Relaxed crystal structures

RbSb2O4(PO4) (C2/c), relaxed in r2SCAN:
{"group": "C2/c", "cell": {"a": 12.538, "b": 7.139, "c": 15.102, "beta": 96.62}, "sites": [["Rb", "8f", 0.0314, 0.1187, 0.3894], ["Sb", "8f", 0.1772, 0.3697, 0.9368], ["Sb", "8f", 0.249, 0.3704, 0.2538], ["P", "8f", 0.0997, 0.3902, 0.6069], ["O", "8f", 0.0164, 0.3721, 0.9349], ["O", "8f", 0.1127, 0.447, 0.1742], ["O", "8f", 0.1274, 0.2021, 0.6537], ["O", "8f", 0.1636, 0.1848, 0.841], ["O", "8f", 0.1683, 0.1653, 0.026], ["O", "8f", 0.1705, 0.4209, 0.3557], ["O", "8f", 0.1712, 0.4224, 0.5322], ["O", "8f", 0.1863, 0.1197, 0.248]]}

RbWSbO6 (Ima2), relaxed in r2SCAN:
{"group": "Ima2", "cell": {"a": 7.187, "b": 10.182, "c": 7.456}, "sites": [["Rb", "4b", 0.25, 0.635, 0.005], ["Sb", "4a", 0, 0, -0.0396], ["W", "4b", 0.25, 0.2402, 0.2405], ["O", "4b", 0.25, 0.9243, -0.0433], ["O", "4b", 0.25, 0.3165, -0.034], ["O", "8c", 0.0634, 0.1273, 0.1508], ["O", "8c", 0.0637, 0.1292, 0.772]]}

RbSbTeO6 (Imma), relaxed in r2SCAN:
{"group": "Imma", "cell": {"a": 7.223, "b": 7.167, "c": 10.191}, "sites": [["Rb", "4e", 0, 0.25, 0.6278], ["Sb", "4a", 0, 0, 0], ["Te", "4c", 0.25, 0.25, 0.25], ["O", "4e", 0, 0.25, 0.9255], ["O", "4e", 0, 0.25, 0.3197], ["O", "16j", 0.2008, 0.0563, 0.1269]]}

Tl2Sb2O(PO4)2 (Cm), relaxed in r2SCAN:
{"group": "Cm", "cell": {"a": 7.506, "b": 16.73, "c": 5.538, "beta": 127.99}, "sites": [["Tl", "4b", 0.122, 0.2485, 0.951], ["Sb", "2a", 0.2423, 0, 0.0296], ["Sb", "2a", 0.7025, 0, 0.8741], ["P", "4b", 0.09, 0.1248, 0.4056], ["O", "2a", 0.9119, 0, 0.7828], ["O", "4b", 0.2264, 0.0987, 0.2971], ["O", "4b", 0.8444, 0.0873, 0.1849], ["O", "4b", 0.2021, 0.0956, 0.7339], ["O", "4b", 0.0603, 0.215, 0.3866]]}

Tl2Sb2O(PO4)2 (P1), relaxed in r2SCAN:
{"group": "P1", "cell": {"a": 5.408, "b": 6.172, "c": 9.151, "alpha": 77.17, "beta": 74.16, "gamma": 96.27}, "sites": [["Tl", "1a", 0.9225, 0.8735, 0.485], ["Tl", "1a", 0.4364, 0.399, 0.492], ["Sb", "1a", 0.2357, 0.285, -0.0163], ["Sb", "1a", 0.855, 0.757, 1.0057], ["P", "1a", 0.5961, 1.0598, 0.2341], ["P", "1a", 0.814, 0.2122, 0.7467], ["O", "1a", 0.1568, 0.9621, -0.0044], ["O", "1a", 0.8759, 0.1646, 0.2185], ["O", "1a", 0.016, 0.3372, 0.8017], ["O", "1a", 0.602, 0.8277, 0.1863], ["O", "1a", 0.7519, 0.9523, 0.8356], ["O", "1a", 0.4927, 0.218, 0.1189], ["O", "1a", 0.5544, 0.3029, 0.7819], ["O", "1a", 0.4218, 1.0063, 0.4033], ["O", "1a", 0.9136, 0.2322, 0.571]]}

Tl2Sb2O(PO4)2 (C2/c), relaxed in r2SCAN:
{"group": "C2/c", "cell": {"a": 14.04, "b": 9.016, "c": 9.507, "beta": 113.74}, "sites": [["Tl", "8f", 0.1301, 0.5765, 0.7325], ["Sb", "8f", 0.1269, 0.9273, 0.3977], ["P", "8f", 0.9361, 0.7629, 0.437], ["O", "4e", 0, 1.0149, 0.25], ["O", "8f", 0.0562, 0.8041, 0.5018], ["O", "8f", 0.8986, 0.7319, 0.2631], ["O", "8f", 0.8737, 0.8986, 0.452], ["O", "8f", 0.9273, 0.6286, 0.5257]]}

Tl2Sb2O(PO4)2 (P21212), relaxed in r2SCAN:
{"group": "P2_12_12", "cell": {"a": 6.317, "b": 9.862, "c": 8.614}, "sites": [["Tl", "4c", 0.2568, 0.4034, 0.6008], ["Sb", "4c", 0.2437, 0.0915, 0.9416], ["P", "4c", 0.8381, 0.2051, 0.7513], ["O", "2a", 0, 0, 0.0309], ["O", "4c", 0.0745, 0.2213, 0.8131], ["O", "4c", 0.7846, 0.0543, 0.7333], ["O", "4c", 0.6896, 0.2673, 0.8747], ["O", "4c", 0.8306, 0.2811, 0.5982]]}

Tl2Sb2O(PO4)2 (P21), relaxed in r2SCAN:
{"group": "P2_1", "cell": {"a": 8.558, "b": 6.209, "c": 10.061, "beta": 88.66}, "sites": [["Tl", "2a", 0.6179, 0.3149, 0.1414], ["Tl", "2a", 0.5799, 0.8, 0.3353], ["Sb", "2a", 0.9425, 0.1684, 0.848], ["Sb", "2a", 0.9375, 0.684, 0.6567], ["P", "2a", 0.749, 0.7516, 0.9516], ["P", "2a", 0.7571, 0.1102, 0.5593], ["O", "2a", 0.0323, -0.0756, 0.7515], ["O", "2a", 0.8039, -0.0063, 0.9728], ["O", "2a", 0.8023, 0.8644, 0.5398], ["O", "2a", 0.7353, 0.7094, 0.8021], ["O", "2a", 0.7412, 0.1614, 0.7085], ["O", "2a", 0.8748, 0.6014, 0.0098], ["O", "2a", 0.8892, 0.2483, 0.4971], ["O", "2a", 0.5937, 0.7202, 0.0247], ["O", "2a", 0.6027, 0.1425, 0.4904]]}

Tl2Sb2O(PO4)2 (C2/c), relaxed in r2SCAN:
{"group": "C2/c", "cell": {"a": 8.737, "b": 17.819, "c": 9.821, "beta": 132.84}, "sites": [["Tl", "8f", 0.3253, 0.8251, 0.8982], ["Sb", "8f", 0.2531, 0.9648, 0.4766], ["P", "8f", 0.8713, 0.8812, 0.3899], ["O", "4e", 0, 0.0097, 0.25], ["O", "8f", 0.113, 0.8987, 0.5277], ["O", "8f", 0.7889, 0.8679, 0.1953], ["O", "8f", 0.7557, 0.9499, 0.3786], ["O", "8f", 0.8485, 0.8132, 0.4685]]}

Tl2Sb2O(PO4)2 (P-1), relaxed in r2SCAN:
{"group": "P-1", "cell": {"a": 7.602, "b": 8.256, "c": 9.73, "alpha": 67.29, "beta": 88.14, "gamma": 75.28}, "sites": [["Tl", "2i", 0.1108, 0.228, 0.095], ["Tl", "2i", 0.3674, 0.6353, 0.1176], ["Sb", "2i", 0.052, 0.1686, 0.5991], ["Sb", "2i", 0.4871, 0.262, 0.5536], ["P", "2i", 0.1453, 0.4459, 0.722], ["P", "2i", 0.4402, 0.866, 0.7492], ["O", "2i", 0.019, 0.3206, 0.7203], ["O", "2i", 0.0904, 0.5061, 0.8496], ["O", "2i", 0.1229, 0.6041, 0.5687], ["O", "2i", 0.2536, 0.2488, 0.4901], ["O", "2i", 0.2583, 0.9625, 0.7895], ["O", "2i", 0.3448, 0.3303, 0.7462], ["O", "2i", 0.4006, 0.816, 0.6185], ["O", "2i", 0.4336, 0.9985, 0.3025], ["O", "2i", 0.4543, 0.2997, 0.118]]}

Tl2Sb2O(PO4)2 (Pbcn), relaxed in r2SCAN:
{"group": "Pbcn", "cell": {"a": 6.793, "b": 17.972, "c": 9.137}, "sites": [["Tl", "8d", 0.2597, 0.5384, 0.1471], ["Sb", "8d", 0.2367, 0.7149, 0.8339], ["P", "8d", 0.8683, 0.6291, 0.9814], ["O", "4c", 0, 0.2427, 0.25], ["O", "8d", 0.0865, 0.6611, 0.9905], ["O", "8d", 0.8167, 0.6102, 0.8226], ["O", "8d", 0.7253, 0.6914, 0.0302], ["O", "8d", 0.8664, 0.5619, 0.0818]]}

Tl2Sb2O(PO4)2 (P21/c), relaxed in r2SCAN:
{"group": "P2_1/c", "cell": {"a": 9.234, "b": 6.94, "c": 17.08, "beta": 96.45}, "sites": [["Tl", "4e", 0.158, 0.189, 0.4975], ["Tl", "4e", 0.3177, 0.6823, 0.5394], ["Sb", "4e", 0.1752, 0.577, 0.7857], ["Sb", "4e", 0.3226, 0.0377, 0.7644], ["P", "4e", 0.0364, 0.556, 0.3721], ["P", "4e", 0.4853, 0.2406, 0.627], ["O", "4e", 0.0169, 0.0605, 0.7933], ["O", "4e", 0.0472, 0.7216, 0.8517], ["O", "4e", 0.0962, 0.0364, 0.0841], ["O", "4e", 0.1815, 0.0094, 0.9154], ["O", "4e", 0.2345, 0.702, 0.2256], ["O", "4e", 0.3595, 0.6725, 0.879], ["O", "4e", 0.3935, 0.0713, 0.6576], ["O", "4e", 0.4113, 0.1861, 0.0494], ["O", "4e", 0.4884, 0.0979, 0.1927]]}

Tl2Sb2O(AsO4)2 (P21/c), relaxed in r2SCAN:
{"group": "P2_1/c", "cell": {"a": 9.46, "b": 6.974, "c": 17.659, "beta": 95.78}, "sites": [["Tl", "4e", 0.1664, 0.1818, 0.496], ["Tl", "4e", 0.3187, 0.6762, 0.5389], ["Sb", "4e", 0.1705, 0.5673, 0.7868], ["Sb", "4e", 0.3207, 0.0337, 0.7637], ["As", "4e", 0.0362, 0.5565, 0.3742], ["As", "4e", 0.4903, 0.2278, 0.625], ["O", "4e", 0.0144, 0.0683, 0.7903], ["O", "4e", 0.0451, 0.7, 0.854], ["O", "4e", 0.1049, 0.0365, 0.0776], ["O", "4e", 0.1943, 0.0169, 0.9155], ["O", "4e", 0.2337, 0.7083, 0.233], ["O", "4e", 0.3461, 0.6442, 0.8821], ["O", "4e", 0.3871, 0.0495, 0.6586], ["O", "4e", 0.4124, 0.1901, 0.0428], ["O", "4e", 0.4946, 0.0941, 0.1937]]}

Pb2Sb2Si2O9 (P21/c), relaxed in r2SCAN:
{"group": "P2_1/c", "cell": {"a": 9.503, "b": 6.981, "c": 16.211, "beta": 97.41}, "sites": [["Pb", "4e", 0.1724, 0.2035, 0.5044], ["Pb", "4e", 0.2974, 0.6571, 0.5249], ["Sb", "4e", 0.1847, 0.5692, 0.7941], ["Sb", "4e", 0.3276, 0.0251, 0.7577], ["Si", "4e", 0.0245, 0.5679, 0.3701], ["Si", "4e", 0.4777, 0.2566, 0.62], ["O", "4e", 0.0007, 0.0377, 0.781], ["O", "4e", 0.0674, 0.7043, 0.8684], ["O", "4e", 0.1201, 0.0612, 0.0868], ["O", "4e", 0.1626, 0.0328, 0.9244], ["O", "4e", 0.2408, 0.7203, 0.2236], ["O", "4e", 0.3636, 0.7066, 0.8977], ["O", "4e", 0.3847, 0.0704, 0.6447], ["O", "4e", 0.3898, 0.156, 0.0342], ["O", "4e", 0.4849, 0.087, 0.1963]]}

Tl2Sb2O(PO4)2 (P21/c), relaxed in PBEsol:
{"group": "P2_1/c", "cell": {"a": 9.113, "b": 6.884, "c": 16.983, "beta": 95.07}, "sites": [["Tl", "4e", 0.1598, 0.1926, 0.497], ["Tl", "4e", 0.3218, 0.6864, 0.5403], ["Sb", "4e", 0.1787, 0.5661, 0.7898], ["Sb", "4e", 0.3152, 0.036, 0.7674], ["P", "4e", 0.039, 0.5588, 0.3711], ["P", "4e", 0.4838, 0.2365, 0.6258], ["O", "4e", 0.0186, 0.0482, 0.7892], ["O", "4e", 0.0437, 0.7125, 0.8563], ["O", "4e", 0.0905, 0.025, 0.0804], ["O", "4e", 0.1914, 0.0074, 0.908], ["O", "4e", 0.2371, 0.7124, 0.2273], ["O", "4e", 0.3602, 0.6564, 0.8813], ["O", "4e", 0.3836, 0.0709, 0.6557], ["O", "4e", 0.4155, 0.1862, 0.0468], ["O", "4e", 0.4895, 0.0979, 0.191]]}
